Relaxed structures: Pnma NiSi(001) on Fm-3m Co2FeAl(110)

4 cells of NiSi(001) on 3 of Co2FeAl(110), with [010] along [1-1-2]; the film is strained by +3.8% and −4.3% in the plane and −0.6% along its normal. The learned potential PET-MAD placed the film on the substrate, for up to three pairs of terminations. DFT then relaxed up to 6 Å on each side of the interface, with the rest of the substrate held and the rest of the film rigid, and the same atoms of each slab alone.

The strained slab of Pnma NiSi(001) alone (40 Ni and 40 Si atoms), relaxed in r2SCAN+rVV10:
80
Lattice="3.9907 5.6437 0 -7.9814 5.6437 0 0 0 25.6" pbc="T T F"
Si -0.865 6.872 6.594
Si -4.863 9.699 6.6
Si 0.818 1.449 7.011
Si -3.176 4.273 7.022
Ni -2.837 2.028 7.154
Ni -0.947 4.702 7.154
Ni -6.831 4.847 7.158
Ni -4.936 7.527 7.158
Ni 1.227 3.485 7.717
Ni 3.026 6.028 7.717
Ni -2.761 6.313 7.712
Ni -0.97 8.846 7.712
Si -1.002 2.736 8.203
Si -4.995 5.559 8.205
Si 0.839 5.667 8.234
Si -3.153 8.49 8.24
Si -1.522 5.246 9.295
Si 0.449 8.032 9.295
Si -5.512 8.067 9.301
Si -3.541 10.855 9.301
Ni 0.26 1.843 9.825
Ni -3.729 4.664 9.823
Ni 2.217 4.692 9.847
Ni -1.773 7.514 9.85
Ni -1.743 3.259 10.475
Ni -5.732 6.08 10.477
Ni 0.24 6.09 10.504
Ni -3.751 8.912 10.506
Si 0.493 3.792 11.04
Si -3.498 6.613 11.041
Si 2.491 6.617 11.039
Si -1.5 9.439 11.041
Si 0.918 1.376 12.053
Si -3.072 4.198 12.053
Si 2.914 4.198 12.053
Si -1.077 7.02 12.053
Ni -0.835 4.732 12.603
Ni -4.826 7.554 12.603
Ni 1.16 7.554 12.603
Ni -2.831 10.376 12.603
Ni 1.16 3.321 13.262
Ni -2.83 6.143 13.262
Ni 3.156 6.143 13.262
Ni -0.835 8.965 13.262
Si -1.076 2.787 13.813
Si -5.067 5.609 13.813
Si 0.919 5.609 13.813
Si -3.072 8.431 13.813
Si -1.497 5.203 14.811
Si -5.488 8.025 14.811
Si 0.498 8.025 14.811
Si -3.492 10.847 14.811
Ni 0.263 1.843 15.349
Ni -3.728 4.665 15.349
Ni 2.258 4.665 15.349
Ni -1.733 7.487 15.349
Ni -1.75 3.265 16.01
Ni -5.741 6.087 16.01
Ni 0.245 6.087 16.01
Ni -3.745 8.909 16.01
Si 0.471 3.812 16.481
Si -3.52 6.633 16.481
Si 2.466 6.633 16.481
Si -1.524 9.455 16.481
Si 0.904 1.388 17.618
Si -3.087 4.21 17.618
Si 2.899 4.21 17.618
Si -1.092 7.031 17.618
Ni -0.899 4.78 18.017
Ni -4.89 7.602 18.017
Ni 1.096 7.602 18.017
Ni -2.895 10.424 18.017
Ni 1.073 3.385 18.659
Ni -2.918 6.207 18.659
Ni 3.068 6.207 18.659
Ni -0.923 9.029 18.659
Si -1.086 2.794 18.949
Si -5.077 5.616 18.949
Si 0.91 5.616 18.949
Si -3.081 8.438 18.949
